Computed properties of Zn3GaFeO6 (R3m)

This crystal was built from Zn3InFeO6 (R3m; itself a constructed crystal) by replacing In by Ga.

Structure relaxed by PBEsol in the program Quantum ESPRESSO. Relaxed separately: the machine-learned potential PET-OMat-S.

Computing times, on virtual CPUs of a shared Intel Xeon server
Method | k-points | One run
PBEsol (Quantum ESPRESSO) | 11×11×11 | 10 min on 16 CPUs
PET-OMat-S | n/a | under 1 s on 1 CPU
One run is the wall time to compute the 11-atom cell from scratch, at fixed geometry with those k-points, plus any analysis of its bands, orbitals and charges, which differs between methods.

PBEsol often misses the gap of magnetic compounds like this one. The density of states is a broadened average over interpolated bands, and can be 20% or more from the value at the Fermi level itself. The spins were started parallel, and another order may lie lower.

Trigonal, R3m (No. 160, hexagonal axes), with a = 3.166 Å, c = 41.214 Å
O 3a (0, 0, 0.0620), 3a (0, 0, 0.1732), 3a (0, 0, 0.3483), 3a (0, 0, 0.4424), 3a (0, 0, 0.5711), 3a (0, 0, 0.9509)
Fe 3a (0, 0, 0.3954)
Zn 3a (0, 0, 0.9986), 3a (0, 0, 0.1256), 3a (0, 0, 0.5235)
Ga 3a (0, 0, 0.2610)

At 0 K, PET-OMat-S finds no imaginary vibration in a supercell of 44 atoms.

Property | Method and value
Formation energy (eV/atom) | PBEsol gives −1.492
Spin moment per atom (μB) | PBEsol gives 0.24
Volume per atom (Å³) | PBEsol gives 10.84, PET-OMat-S gives 11.76
Bulk modulus (GPa) | PET-OMat-S gives 147
Density of states within 0.4 eV of E_F (states/eV per atom) | PBEsol gives 0.21

It has no band gap in PBEsol, and the states at the Fermi level are mainly Fe d. PBEsol+DMFT in the program w2dynamics has no result, as its moments came out too far above those with which the cell was relaxed.